Relaxed structures: amorphous SiO2/HfO2 with an oxide layer of 50% Li and 50% Y

Each slab has the added oxide between SiO2 below and HfO2 above. Learned potentials melted, quenched and relaxed it. DFT then relaxed only its middle, for up to 12 steps.

A slab (Hf24Li4O104Si24Y4), relaxed in r2SCAN:
160
Lattice="10.5 0 0 0 10.5 0 0 0 28" pbc="T T F"
O 4.413 2.258 5.078
O 3.94 5.146 5.129
O 2.058 3.404 5.267
O 4.41 7.723 5.383
O 2.868 0.084 5.539
O 1.858 6.798 5.538
O 5.436 10.142 5.47
Si 3.628 3.621 5.612
O 9.622 7.086 5.587
O 7.02 7.79 5.744
Si 4.308 0.776 5.827
O 0.536 1.276 5.776
Si 3.434 6.524 5.864
Si 5.616 8.594 6.034
O 0.703 9.109 5.957
O 10.113 3.799 6.108
Si 0.883 2.815 6.197
O 7.891 5.193 6.217
Si 0.564 7.515 6.215
Si 8.194 6.815 6.338
Si 1.424 10.497 6.276
O 8.135 2.381 6.929
Si 8.693 3.921 6.881
O 3.928 3.719 7.201
O 4.317 1.161 7.419
O 3.536 6.479 7.474
O 1.507 2.741 7.713
O 5.439 8.671 7.65
O 0.491 7.145 7.811
O 1.609 0.13 7.898
O 6.822 0.281 7.947
O 8.406 7.182 7.918
Si 7.302 1.797 8.213
Si 4.563 2.6 8.156
O 6.127 2.892 8.254
O 8.848 4.271 8.442
Si 1.221 1.483 8.7
Si 6.03 9.64 8.801
O 10.129 1.453 8.91
Si 2.806 6.755 8.884
Si 9.74 7.282 8.857
O 2.764 8.197 9.358
O 3.961 2.798 9.598
O 9.819 8.697 9.621
O 7.768 1.927 9.737
O 2.397 5.532 9.825
O 7.276 9.137 9.773
O 4.902 10.196 9.802
Si 8.932 4.628 10.027
O 9.805 6.066 9.983
O 1.874 1.43 10.167
Si 9.278 1.774 10.24
Li 2.025 9.306 10.531
Si 8.659 9.351 10.631
O 9.668 3.296 10.749
Si 3.113 2.273 10.847
O 7.589 4.94 10.82
O 9.211 0.374 11.064
Si 4.815 10.395 11.44
Si 2.694 5.167 11.467
O 2.541 3.546 11.614
O 3.976 1.263 11.706
O 4.215 5.673 11.65
O 8.723 8.517 11.986
O 3.798 9.233 11.956
O 1.386 8.6 12.142
O 6.244 10.439 12.107
Hf 6.207 5.314 12.255
Li 4.494 7.463 12.293
O 1.61 5.766 12.504
O 6.269 7.242 12.529
Li 6.733 1.692 12.734
O 5.689 3.347 12.839
Y 10.373 7.238 12.792
Si 2.604 8.977 13.137
Y 7.176 9.039 13.655
O 2.273 10.327 13.917
O 7.08 5.109 14.033
O 3.444 7.823 13.997
O 7.58 0.988 14.306
Si 5.021 3.364 14.34
O 4.258 1.898 14.512
O 4.005 4.581 14.47
O 0.962 7.67 14.616
O 8.965 6.68 14.673
Y 2.341 5.857 14.893
O 9.058 9.191 14.886
O 5.378 9.845 14.88
Si 7.497 6.154 15.161
O 6.458 7.413 15.304
Hf 2.879 0.783 15.543
Y 9.409 0.704 15.567
O 6.134 3.117 15.554
Hf 6.058 1.091 15.663
Hf 4.587 8.206 15.781
Hf 10.134 7.87 15.995
O 1.202 1.506 16.227
O 0.657 5.518 16.253
O 3.098 9.498 16.46
Li 7.845 3.538 16.568
O 3.602 6.573 16.574
O 7.664 5.509 16.666
O 7.463 0.35 16.879
O 4.383 1.044 17.017
O 0.098 9.695 16.989
O 9.29 2.264 17.151
O 5.042 8.431 17.803
O 0.111 7.366 17.965
O 7.952 8.162 18.021
Hf 0.402 1.744 18.147
Hf 0.553 5.292 18.186
O 1.143 3.434 18.383
Hf 3.893 10.111 18.367
Hf 7.531 6.336 18.516
Hf 3.876 6.823 18.572
Hf 7.566 9.985 18.593
Hf 0.696 9.041 18.809
O 2.613 8.435 18.871
O 1.97 0.351 18.953
O 5.67 5.859 19.04
O 9.446 0.066 19.132
O 9.179 5.395 19.081
O 2.293 5.725 19.082
O 5.748 0.074 19.155
O 0.492 1.764 20.741
O 3.993 1.762 20.739
O 7.494 1.761 20.739
O 0.492 7.014 20.749
O 3.992 7.012 20.744
O 7.497 7.011 20.747
O 0.494 4.489 20.941
O 3.993 4.488 20.94
O 7.496 4.486 20.939
O 0.495 9.737 20.938
O 3.995 9.736 20.936
O 7.498 9.735 20.939
Hf 5.747 0.349 21.223
Hf 2.245 0.351 21.224
Hf 9.246 0.351 21.226
Hf 2.244 5.603 21.232
Hf 5.745 5.6 21.23
Hf 9.245 5.602 21.233
Hf 0.494 3.015 22.327
Hf 3.994 3.012 22.325
Hf 7.495 3.012 22.325
Hf 0.495 8.267 22.331
Hf 3.995 8.265 22.328
Hf 7.497 8.264 22.33
O 2.247 1.72 22.695
O 5.744 1.72 22.693
O 9.242 1.719 22.698
O 2.25 6.971 22.704
O 5.742 6.972 22.698
O 9.243 6.969 22.707
O 2.243 4.161 22.755
O 5.744 4.161 22.753
O 9.245 4.16 22.755
O 2.244 9.413 22.751
O 5.746 9.413 22.75
O 9.247 9.411 22.754

A slab (Hf24Li4O104Si24Y4), relaxed in r2SCAN:
160
Lattice="10.5 0 0 0 10.5 0 0 0 29" pbc="T T F"
O 0.461 9.756 5.491
O 0.655 1.933 5.596
O 9.621 7.134 5.686
O 3.019 0.403 5.923
O 9.746 4.379 5.99
Si 1.363 0.512 6.1
Si 9.87 8.713 6.184
O 8.379 9.39 6.174
Si 10.28 2.947 6.581
Si 9.252 5.818 6.634
O 5.738 10.232 6.603
O 7.651 5.815 7.039
O 3.642 8.702 7.042
Si 4.124 10.233 6.981
O 8.962 2.128 7.119
O 4.944 6.432 7.117
Si 7.14 9.61 7.231
O 2.16 6.698 7.58
O 0.056 8.493 7.637
O 1.25 0.537 7.716
Si 6.43 6.566 7.832
Si 3.674 7.267 7.752
O 0.745 3.134 7.896
O 6.796 8.162 7.895
O 10.139 5.967 7.99
Si 0.728 7.141 8.232
O 7.773 0.113 8.345
O 4.055 0.388 8.474
Si 8.644 1.46 8.571
Si 0.999 1.764 8.753
O 3.961 7.389 9.347
O 10.034 1.386 9.408
O 7.542 2.379 9.444
O 6.143 5.999 9.353
O 2.218 1.814 9.791
O 0.922 7.359 9.802
Si 3.577 0.933 9.888
O 4.052 4.871 10.184
Si 4.826 6.309 10.22
O 4.708 2.109 10.311
Si 6.595 2.234 10.752
O 3.554 10.214 10.901
Si 4.432 3.631 11.129
O 6.046 3.621 11.434
Si 1.048 7.079 11.396
O 1.49 5.535 11.611
O 6.929 1.039 11.69
O 5.235 6.764 11.693
O 2.217 8.088 11.928
O 10.103 7.436 12.05
O 3.268 3.522 12.197
O 7.467 8.02 12.212
Si 2.784 9.574 12.22
Li 6.43 9.781 12.184
O 1.553 0.091 12.45
O 9.435 9.903 12.659
Si 2.015 4.487 12.779
Si 8.985 8.311 12.828
Si 6.365 6.91 12.895
O 7.161 5.548 13.215
O 3.937 9.554 13.333
O 0.918 3.646 13.51
Si 0.326 10.433 13.509
O 8.321 3.308 13.701
Y 8.075 1.211 13.895
O 2.74 5.47 13.884
O 6.414 10.238 14.05
O 10.299 1.295 14.114
O 5.723 7.436 14.229
Si 7.402 4.441 14.395
O 8.793 8.178 14.417
Si 4.834 10.343 14.472
O 4.266 1.35 14.566
O 0.154 6.231 14.614
O 0.755 9.34 14.588
O 6.001 3.836 15.016
Si 1.65 5.813 15.043
Y 10.181 3.229 15.343
O 8.318 4.898 15.678
Hf 10.46 7.91 15.806
Y 6.884 8.365 15.786
O 2.042 7.122 15.922
O 4.832 9.578 15.892
O 8.469 1.706 15.982
Hf 4.569 2.74 15.989
O 1.518 4.56 16.101
Li 3.519 8.181 16.283
Li 7.338 3.05 16.77
O 8.723 7.696 16.82
O 5.891 1.819 16.985
O 3.949 4.122 17.376
O 0.196 9.428 17.419
O 3.328 1.523 17.453
O 0.332 1.651 17.523
O 6.548 6.967 17.595
O 6.905 9.758 17.618
Hf 8.567 5.751 17.653
O 0.186 6.675 17.671
Y 8.847 0.404 17.768
O 3.297 9.449 17.777
Hf 5.042 0.139 17.936
Hf 1.891 5.561 17.922
O 3.604 6.67 17.887
O 9.845 4.198 17.959
Hf 1.719 0.205 18.102
O 7.08 4.426 18.104
Hf 5.313 5.402 18.322
O 1.834 3.995 19.138
Hf 0.045 2.804 19.185
Hf 3.573 2.819 19.241
Hf 10.429 8.107 19.221
Hf 6.995 8.239 19.235
Hf 3.437 8.106 19.34
O 5.203 9.225 19.426
O 8.78 9.255 19.397
O 8.872 1.699 19.52
O 4.979 1.346 19.597
Li 6.73 3.175 19.612
O 8.638 6.674 19.557
O 1.597 9.273 19.574
O 1.75 1.478 19.7
O 4.987 4.092 19.746
O 1.72 6.728 19.69
O 5.257 6.788 19.8
O 3.445 2.648 21.362
O 6.946 2.649 21.362
O 10.447 2.647 21.365
O 3.448 7.898 21.36
O 6.95 7.9 21.359
O 10.45 7.899 21.358
O 3.447 0.121 21.555
O 6.949 0.123 21.556
O 10.447 0.12 21.558
O 3.448 5.372 21.558
O 6.945 5.371 21.557
O 10.444 5.371 21.559
Hf 1.696 1.235 21.846
Hf 5.198 1.236 21.844
Hf 8.699 1.236 21.848
Hf 1.696 6.485 21.842
Hf 5.197 6.487 21.843
Hf 8.695 6.485 21.845
Hf 3.446 3.899 22.947
Hf 6.944 3.899 22.947
Hf 10.446 3.899 22.948
Hf 3.447 9.149 22.944
Hf 6.948 9.15 22.944
Hf 10.447 9.147 22.946
O 1.697 2.603 23.319
O 5.196 2.603 23.317
O 8.698 2.604 23.319
O 1.696 7.853 23.314
O 5.199 7.855 23.315
O 8.697 7.854 23.316
O 1.696 5.045 23.37
O 5.196 5.045 23.371
O 8.693 5.045 23.373
O 1.697 10.294 23.372
O 5.196 10.295 23.369
O 8.696 10.296 23.374

A slab (Hf24Li4O104Si24Y4), relaxed in r2SCAN:
160
Lattice="10.5 0 0 0 10.5 0 0 0 29" pbc="T T F"
O 3.448 8.718 5.473
O 0.634 7.739 5.628
O 6.03 9.548 5.603
O 8.596 8.468 5.961
O 4.009 0.845 6.069
O 7.993 0.663 6.234
Si 2.166 7.961 6.199
Si 4.506 9.771 6.184
O 9.42 3.087 6.353
O 9.349 5.873 6.444
O 2.666 6.396 6.425
Si 7.485 9.611 6.375
O 3.148 3.468 6.537
Si 9.773 7.464 6.517
O 10.472 0.589 6.619
Si 9.185 1.55 6.912
Si 3.411 1.947 7.132
Si 2.521 4.906 7.133
Si 9.834 4.478 7.158
O 0.948 4.583 7.307
O 1.863 9.152 7.313
Si 1.078 0.036 7.674
O 2.069 1.305 7.79
O 4.611 9.432 7.782
O 7.209 9.273 7.938
O 10.144 7.732 8.094
O 4.399 2.02 8.429
O 8.902 1.745 8.512
O 3.348 5.159 8.49
O 9.188 4.302 8.646
Si 5.838 8.989 8.736
O 0.243 10.16 9.014
O 5.655 7.423 9.125
Si 0.038 8.558 9.436
Si 8.941 2.987 9.544
Si 4.367 2.271 10.027
Si 3.63 5.006 10.053
O 1.447 8.04 10.078
O 5.991 9.677 10.164
O 4.676 3.822 10.262
O 10.239 2.866 10.511
O 7.632 3.279 10.463
O 2.856 2.119 10.633
O 9.446 8.099 10.618
O 2.188 4.9 10.749
Si 5.15 7.532 10.723
O 5.488 1.519 10.902
O 3.877 8.534 10.872
O 4.376 6.104 10.966
O 8.158 0.381 11.104
O 2.005 10.318 11.069
Si 6.563 0.309 11.194
Si 2.342 8.755 11.245
O 8.596 5.48 11.354
Si 9.414 6.827 11.718
Si 2.207 1.214 11.805
Si 7.8 4.129 11.863
O 0.457 6.407 12
O 6.092 7.503 12.01
Si 10.345 2.868 12.118
Si 1.591 5.287 12.183
O 0.732 1.541 12.469
O 8.866 3.161 12.73
O 0.816 3.995 12.731
O 6.502 4.44 12.741
O 6.344 10.422 12.747
O 2.061 8.424 12.798
Y 8.461 9.583 12.875
O 3.309 1.276 13.005
O 8.832 7.45 13.068
Li 5.284 1.333 13.214
O 2.703 5.551 13.35
Y 5.162 6.034 13.307
O 10.293 9.552 14.302
Li 9.679 6.44 14.509
Si 3.161 1.478 14.646
Hf 1.713 8.688 14.722
O 2.442 2.906 14.929
O 6.248 7.077 14.975
O 4.709 1.462 15.129
O 7.655 9.499 15.068
O 2.231 0.249 15.166
Hf 1.884 4.889 15.247
O 0.894 6.854 15.244
Li 0.88 1.74 15.336
O 10.375 4.451 15.258
O 3.457 7.816 15.288
O 9.519 1.437 15.643
Si 7.376 7.987 15.665
O 4.138 5.118 15.884
O 8.836 7.425 16.018
Hf 9.505 10.039 16.059
Y 5.616 0.148 16.622
Hf 9.405 3.304 16.55
Hf 4.697 7.268 16.722
O 7.343 3.103 16.85
O 0.844 2.592 17.044
O 6.52 8.407 17.043
O 0.608 8.954 16.952
Hf 5.317 3.925 17.111
O 1.556 5.445 17.193
Hf 10.467 6.848 17.344
O 6.22 5.681 17.434
O 4.136 9.358 17.387
O 8.121 10.458 17.61
O 9.247 5.148 17.747
O 5.374 1.918 17.894
O 3.676 6.996 18.386
O 9.248 2.401 18.566
O 3.956 4.051 18.561
Y 2.364 9.001 18.626
O 8.938 7.544 18.675
Hf 7.302 1.984 18.757
Hf 0.657 2.134 18.869
Hf 2.557 5.431 18.926
Hf 7.642 5.705 18.862
Hf 7.568 8.954 18.94
O 1.151 7.148 19.186
O 1.262 0.308 19.375
Li 4.168 2.351 19.447
O 6.716 3.854 19.385
O 6.515 0.21 19.48
O 1.234 3.896 19.501
O 6.484 7.322 19.47
O 2.512 2.064 21.05
O 2.515 5.553 21.044
O 7.764 5.556 21.048
O 2.514 9.056 21.049
O 7.765 9.05 21.05
O 7.762 2.054 21.051
O 5.237 2.054 21.243
O 10.485 2.059 21.241
O 5.239 5.553 21.241
O 10.488 5.556 21.238
O 5.239 9.053 21.241
O 10.49 9.059 21.243
Hf 1.103 0.309 21.533
Hf 6.353 0.303 21.534
Hf 1.105 3.808 21.531
Hf 6.354 3.805 21.533
Hf 1.106 7.305 21.529
Hf 6.357 7.303 21.534
Hf 3.769 2.055 22.632
Hf 9.019 2.056 22.634
Hf 3.77 5.553 22.629
Hf 9.022 5.554 22.631
Hf 3.77 9.052 22.631
Hf 9.02 9.054 22.632
O 2.476 0.311 23.003
O 7.726 0.304 23.004
O 2.477 3.811 23.006
O 7.728 3.808 23.004
O 2.478 7.304 23
O 7.729 7.305 23.007
O 4.916 0.302 23.056
O 10.167 0.307 23.059
O 4.919 3.804 23.057
O 10.169 3.806 23.056
O 4.919 7.303 23.057
O 10.17 7.304 23.053

A slab (Hf24Li4O104Si24Y4), relaxed in r2SCAN:
160
Lattice="10.5 0 0 0 10.5 0 0 0 28" pbc="T T F"
O 6.463 9.793 5.123
O 0.962 0.732 5.177
O 8.982 10.395 5.184
O 3.79 0.089 5.405
O 9.45 2.54 5.425
O 8.366 7.775 5.361
O 7.145 3.904 5.504
O 9.337 5.275 5.734
Si 7.912 9.303 5.702
Si 9.97 1.032 5.784
O 4.889 5.607 5.807
O 4.597 8.189 5.851
Si 2.286 0.317 6.041
O 4.737 3.018 6.047
Si 5.062 9.721 5.961
Si 8.681 3.822 6.072
Si 5.747 4.28 6.239
Si 9.066 6.73 6.416
Si 4.341 6.861 6.712
O 0.046 7.358 6.746
O 1.889 9.407 6.752
O 2.49 1.681 6.914
O 2.732 6.909 7.057
Si 3.699 2.698 7.237
Si 1.471 7.931 7.31
O 7.829 9.237 7.336
O 9.979 0.842 7.4
O 5.452 10.163 7.5
O 8.748 3.639 7.692
O 8.011 6.479 7.676
O 3.157 4.156 7.777
O 6.177 4.528 7.79
O 5.326 6.929 8.022
O 0.675 4.201 8.416
Si 6.609 5.971 8.396
Si 6.807 9.943 8.39
O 4.516 2.015 8.456
O 7.676 0.722 8.881
Si 9.327 0.771 8.885
O 1.18 8.134 8.93
Si 9.719 3.667 9.001
Si 2.139 4.325 9.022
O 9.809 2.139 9.583
O 9.855 9.945 9.644
O 2.477 5.792 9.661
O 6.41 8.998 9.66
Si 4.359 2.984 9.839
O 4.793 4.608 9.939
O 2.709 3.141 10.028
O 6.859 6.334 9.966
Si 0.101 8.582 10.141
O 9.259 4.621 10.159
Li 2.76 8.302 10.31
Si 3.841 5.766 10.565
O 4.517 7.279 10.586
Si 6.154 7.693 10.605
O 9.6 7.577 10.867
O 5.273 2.401 11.004
O 1.249 8.986 11.251
Y 8.764 5.543 11.941
O 3.294 5.39 11.995
O 6.77 7.854 12.063
Li 8.699 8.505 12.331
Si 5.964 2.941 12.406
O 7.207 3.985 12.47
Si 1.33 9.301 12.878
O 1.45 0.4 13.002
O 6.436 1.472 12.967
O 4.804 3.748 13.266
O 2.572 8.489 13.434
Si 3.925 5.098 13.466
O 9.747 4.534 13.692
O 10.427 8.883 13.655
O 4.588 6.504 13.922
O 8.599 7.248 13.912
O 4.204 1.122 14.205
Y 6.414 7.687 14.335
Si 5.796 1.006 14.413
O 2.645 4.999 14.432
Hf 2.319 1.039 14.627
Si 9.913 7.719 14.739
Y 7.891 4.002 14.887
O 0.589 6.626 14.911
O 6.172 9.968 14.895
Hf 0.724 4.471 15.142
O 1.277 2.583 15.174
O 6.661 5.724 15.194
Y 2.776 7.254 15.163
O 6.378 2.291 15.267
O 2.044 10.049 15.83
O 9.692 8.257 16.291
O 9.683 4.186 16.464
O 4.514 7.747 16.627
O 7.044 7.828 16.703
O 4.701 0.765 16.939
O 4.693 4.164 16.914
O 7.267 0.743 17.01
O 10.16 0.677 17.019
O 7.186 4.14 17.006
O 1.853 4.879 17.042
Hf 5.965 5.879 17.093
Hf 6.087 9.621 17.146
Li 0.522 2.379 17.233
O 1.817 7.617 17.243
Hf 0.688 9.49 17.226
Hf 6.041 2.445 17.34
Li 0.696 6.183 17.544
O 2.258 2.331 17.985
Hf 3.218 4.125 18.226
Hf 8.484 7.734 18.327
Hf 3.384 0.819 18.439
Hf 8.707 0.797 18.407
Hf 8.73 4.22 18.373
Hf 3.413 7.916 18.385
O 7.317 6.055 18.566
O 2.19 9.708 18.595
O 4.34 6.048 18.727
O 7.449 9.444 18.651
O 7.474 2.49 18.757
O 9.858 6.057 18.785
O 4.752 9.447 18.795
O 4.66 2.49 18.913
O 9.947 2.594 18.865
O 9.939 9.329 18.858
O 3.482 0.758 20.512
O 8.735 0.764 20.498
O 3.483 4.248 20.519
O 8.736 4.26 20.498
O 3.485 7.746 20.511
O 8.738 7.758 20.495
O 0.76 0.76 20.707
O 6.006 0.76 20.695
O 0.761 4.258 20.71
O 6.008 4.258 20.701
O 0.764 7.761 20.702
O 6.009 7.756 20.692
Hf 4.888 2.508 20.997
Hf 10.145 2.51 20.99
Hf 4.891 6.006 20.996
Hf 10.146 6.01 20.986
Hf 4.893 9.506 20.989
Hf 10.147 9.51 20.987
Hf 2.228 0.756 22.098
Hf 7.476 0.761 22.08
Hf 2.226 4.255 22.103
Hf 7.48 4.261 22.083
Hf 2.228 7.755 22.096
Hf 7.479 7.76 22.078
O 8.768 6.014 22.45
O 8.767 9.511 22.448
O 1.076 2.507 22.527
O 3.519 2.5 22.476
O 6.328 2.51 22.517
O 8.767 2.514 22.455
O 1.075 6.01 22.523
O 3.518 6.005 22.471
O 6.328 6.013 22.517
O 1.077 9.508 22.524
O 3.519 9.501 22.459
O 6.328 9.51 22.51

A slab (Hf24Li4O104Si24Y4), relaxed in r2SCAN:
160
Lattice="10.5 0 0 0 10.5 0 0 0 29" pbc="T T F"
O 3.967 4.629 5.455
O 3.258 1.998 5.691
O 1.226 3.705 5.747
O 4.621 7.228 5.788
Si 2.859 3.557 6.05
O 6.643 5.344 6.118
Si 5.016 5.669 6.202
O 9.648 1.973 6.519
O 9.304 4.615 6.498
O 6.356 9.007 6.453
O 3.869 9.921 6.507
O 8.404 7.239 6.556
Si 10.417 3.417 6.729
Si 4.815 8.59 6.722
O 8.76 9.915 6.68
Si 3.644 0.997 6.937
Si 8.084 5.656 6.883
Si 7.81 8.662 7.085
Si 8.967 0.831 7.468
O 5.014 1.647 7.526
O 2.965 3.715 7.662
O 4.716 5.544 7.78
O 7.546 1.38 8.026
O 2.458 1.23 8.08
O 0.539 3.223 8.248
O 4.599 8.04 8.252
O 2.336 6.853 8.436
O 8.011 5.58 8.512
Si 2.073 2.758 8.614
Si 6.07 1.26 8.673
Si 3.93 6.607 8.678
O 7.625 8.585 8.718
O 9.85 0.458 8.762
O 5.637 10.237 9.041
O 10.43 6.488 9.236
O 0.984 8.976 9.327
Si 1.221 7.402 9.469
Si 9.065 5.8 9.791
Si 6.407 9.022 9.789
O 5.934 2.276 9.892
Si 0.168 10.237 9.978
O 2.511 3.091 10.126
Li 6.504 6.195 10.075
O 3.986 6.062 10.216
O 9.383 4.399 10.544
O 5.8 7.795 10.515
Li 8.627 8.477 10.571
O 1.107 0.85 10.721
O 8.265 6.72 10.803
O 7.301 9.863 10.908
O 1.714 7.161 11.04
O 9.976 9.437 11.188
Si 6.016 2.681 11.444
O 7.003 3.952 11.581
Si 3.103 6.375 11.572
Si 2.964 3.375 11.65
O 4.536 3.119 11.899
Si 8.63 3.997 11.949
O 2.636 4.896 12.083
Si 1.546 0.86 12.309
O 6.57 1.447 12.324
Si 6.762 10.343 12.358
O 9.171 2.627 12.513
Li 7.489 6.657 12.477
O 2.61 10.141 12.559
O 2.189 2.333 12.654
O 3.647 7.313 12.716
Y 0.805 8.666 12.825
O 5.459 9.615 12.841
O 8.682 5.226 13.018
O 0.394 0.459 13.372
O 7.963 9.968 13.423
Hf 3.937 9.008 13.936
O 9.636 7.903 13.962
Y 9.019 1.611 14.355
O 7.378 7.368 14.534
Si 8.329 8.728 14.47
O 2.007 8.508 14.674
Hf 9.144 5.796 14.87
O 6.924 2.307 15.088
O 9.692 3.8 15.131
O 4.002 0.008 15.354
O 4.978 8.144 15.441
O 3.257 6.078 15.494
Y 2.51 1.483 15.624
O 5.526 4.657 15.646
O 0.383 6.075 15.608
O 8.52 9.595 15.795
O 0.257 1.692 15.88
Si 5.924 3.089 16.032
Hf 6.051 6.633 16.099
O 1.877 3.622 16.216
Hf 1.75 7.295 16.214
Si 0.266 3.288 16.267
O 4.348 2.672 16.424
O 7.92 5.568 16.452
Hf 3.563 4.765 16.782
O 0.212 8.507 17.135
Y 4.965 9.707 17.226
O 6.804 8.073 17.396
O 6.634 3.122 17.545
O 2.982 8.525 17.572
O 2.366 0.797 17.736
O 10.141 3.645 17.703
O 5.012 6.126 17.886
Hf 8.565 9.478 17.854
O 7.1 0.299 17.977
O 2.33 5.891 17.966
Hf 8.291 4.217 18.09
Hf 1.181 9.722 18.283
O 9.98 0.151 18.617
O 4.754 0.569 19.001
Hf 6.431 1.772 19.205
Hf 3.176 7.236 19.175
Hf 3.194 1.938 19.295
O 7.876 5.616 19.285
Hf 6.687 7.141 19.251
Li 10.21 2.076 19.41
O 8.205 2.828 19.586
O 4.814 3.092 19.619
O 4.904 8.175 19.647
O 8.173 8.452 19.572
O 1.539 2.862 19.685
O 1.606 8.422 19.713
O 3.126 1.783 21.335
O 6.623 1.785 21.334
O 10.122 1.782 21.331
O 3.126 7.033 21.334
O 6.619 7.033 21.335
O 10.124 7.032 21.331
O 3.127 4.31 21.526
O 6.621 4.311 21.528
O 10.126 4.308 21.526
O 3.127 9.559 21.527
O 6.622 9.561 21.525
O 10.124 9.56 21.526
Hf 1.376 3.194 21.814
Hf 4.874 3.192 21.818
Hf 8.373 3.194 21.815
Hf 1.374 8.445 21.812
Hf 4.875 8.443 21.816
Hf 8.373 8.445 21.815
Hf 3.127 0.529 22.918
Hf 6.625 0.53 22.917
Hf 10.125 0.532 22.915
Hf 3.126 5.779 22.917
Hf 6.623 5.779 22.919
Hf 10.126 5.779 22.914
O 1.371 1.825 23.288
O 4.878 1.823 23.294
O 8.376 1.824 23.29
O 1.377 4.631 23.341
O 4.873 4.629 23.349
O 8.374 4.63 23.341
O 1.372 7.073 23.284
O 4.874 7.072 23.291
O 8.376 7.071 23.285
O 1.377 9.884 23.339
O 4.875 9.88 23.345
O 8.373 9.882 23.341

A slab (Hf24Li4O104Si24Y4), relaxed in r2SCAN:
160
Lattice="10.5 0 0 0 10.5 0 0 0 29" pbc="T T F"
O 2.502 4.258 5.44
O 5.231 5.897 5.663
O 10.445 3.09 5.859
Si 3.899 4.96 6.09
O 7.493 2.953 6.284
O 7.966 6.501 6.319
O 4.702 3.563 6.418
Si 1.437 3.488 6.454
Si 9.06 3.06 6.799
Si 6.396 6.218 6.806
O 0.376 6.528 6.832
O 2.119 2.193 7.118
O 3.147 6.063 7.063
Si 6.14 3.351 7.167
Si 9.309 6.097 7.202
O 9.16 4.525 7.444
O 6.425 4.864 7.744
O 5.918 7.503 7.662
O 9.197 1.808 7.833
O 1.319 4.409 7.813
Si 1.668 5.991 7.753
O 5.834 2.175 8.236
O 5.696 10.062 8.401
O 3.481 0.656 8.482
Si 2.323 1.757 8.67
O 9.209 6.753 8.65
Si 6.169 8.598 8.822
Si 5.029 0.92 8.901
O 7.749 8.847 9.013
O 0.892 1.212 9.192
O 1.892 6.64 9.232
Si 9.854 1.72 9.315
Si 8.788 7.839 9.723
O 2.914 2.708 9.885
O 9.666 3.13 10.156
O 9.036 0.685 10.254
O 5.487 8.352 10.261
O 9.968 8.786 10.374
O 4.958 0.493 10.522
Si 2.515 7.2 10.603
O 2.988 8.794 10.582
O 3.8 6.245 10.878
O 8.039 7.054 10.929
Si 4.477 9.43 10.95
Si 9.406 10.019 11.301
Si 2.681 2.707 11.546
O 1.304 7.057 11.648
O 1.085 2.608 11.727
Si 10.21 3.375 11.675
O 10.185 4.936 12.102
O 8.13 9.406 12.097
O 3.008 4.169 12.156
Si 4.112 5.369 12.22
O 5.501 4.502 12.336
O 3.245 1.448 12.352
Si 8.104 7.778 12.393
O 10.372 0.131 12.494
O 4.572 9.466 12.549
Li 5.14 1.034 12.639
Si 0.342 6.343 12.756
O 9.376 2.588 12.908
O 9.547 7.324 12.987
O 4.139 6.46 13.387
O 6.913 7.423 13.369
Li 8.651 4.464 13.484
Si 9.997 1.245 13.702
Y 2.315 10.333 13.659
O 6.003 2.215 13.79
Si 5.761 3.807 13.803
O 1.249 6.207 14.034
Hf 5.07 8.093 14.094
O 0.9 1.473 14.447
O 7.139 4.332 14.484
O 3.18 8.597 14.691
O 8.884 0.767 14.822
O 9.446 5.303 14.847
O 4.619 4.239 14.906
Li 7.897 6.456 14.925
O 0.45 9.275 14.988
O 5.731 9.842 14.979
O 3.343 0.643 15.454
Y 1.611 7.502 15.614
Y 7.363 2.42 15.659
O 5.728 7.113 15.885
Si 4.784 0.102 16.015
O 1.237 4.002 15.959
Si 10.203 4.602 16.004
O 8.244 8.05 16.043
Hf 9.428 9.621 16.134
O 5.558 1.456 16.543
Y 1.823 1.888 16.5
Hf 4.799 5.394 16.5
O 9.318 3.327 16.604
O 3.002 6.242 16.805
O 6.39 4.117 17.227
O 0.02 5.733 17.213
O 4.69 9.525 17.293
O 0.066 0.647 17.392
Hf 6.742 8.025 17.486
O 3.712 3.924 17.702
O 0.245 8.476 17.653
O 7.752 9.846 17.69
Hf 1.89 4.832 17.833
O 3.37 1.275 18.171
O 7.548 2.013 18.198
Hf 5.12 2.539 18.233
O 1.039 3.056 18.444
O 5.616 6.372 18.399
O 8.176 6.7 18.427
Hf 9.571 2.532 18.503
Hf 7.099 5 18.923
Hf 10.191 6.969 18.912
Hf 0.303 10.041 19.109
Hf 4.066 10.168 19.122
O 1.494 6.089 19.279
Hf 7.364 0.318 19.38
O 8.963 4.139 19.518
O 5.495 1.059 19.557
O 5.859 9.082 19.564
O 2.178 9.444 19.607
O 9.345 0.874 19.687
O 5.671 3.852 19.713
Li 4.098 6.401 19.726
O 9.38 8.765 19.703
O 0.394 2.244 21.281
O 3.891 2.244 21.281
O 7.393 2.247 21.28
O 0.394 7.495 21.283
O 3.892 7.495 21.284
O 7.396 7.496 21.283
O 0.399 4.772 21.477
O 3.898 4.771 21.477
O 7.398 4.773 21.475
O 0.397 10.02 21.477
O 3.897 10.02 21.477
O 7.397 10.022 21.474
Hf 2.147 3.656 21.767
Hf 5.648 3.657 21.764
Hf 9.148 3.658 21.765
Hf 2.147 8.907 21.768
Hf 5.647 8.908 21.766
Hf 9.147 8.908 21.767
Hf 0.398 0.993 22.865
Hf 3.898 0.993 22.865
Hf 7.398 0.994 22.863
Hf 0.399 6.243 22.867
Hf 3.899 6.241 22.867
Hf 7.399 6.242 22.866
O 2.144 2.286 23.24
O 5.645 2.287 23.236
O 9.145 2.287 23.236
O 2.144 7.536 23.242
O 5.645 7.537 23.238
O 9.147 7.537 23.24
O 2.15 5.094 23.292
O 5.65 5.096 23.291
O 9.149 5.096 23.29
O 2.148 10.345 23.291
O 5.649 10.346 23.29
O 9.147 10.346 23.29
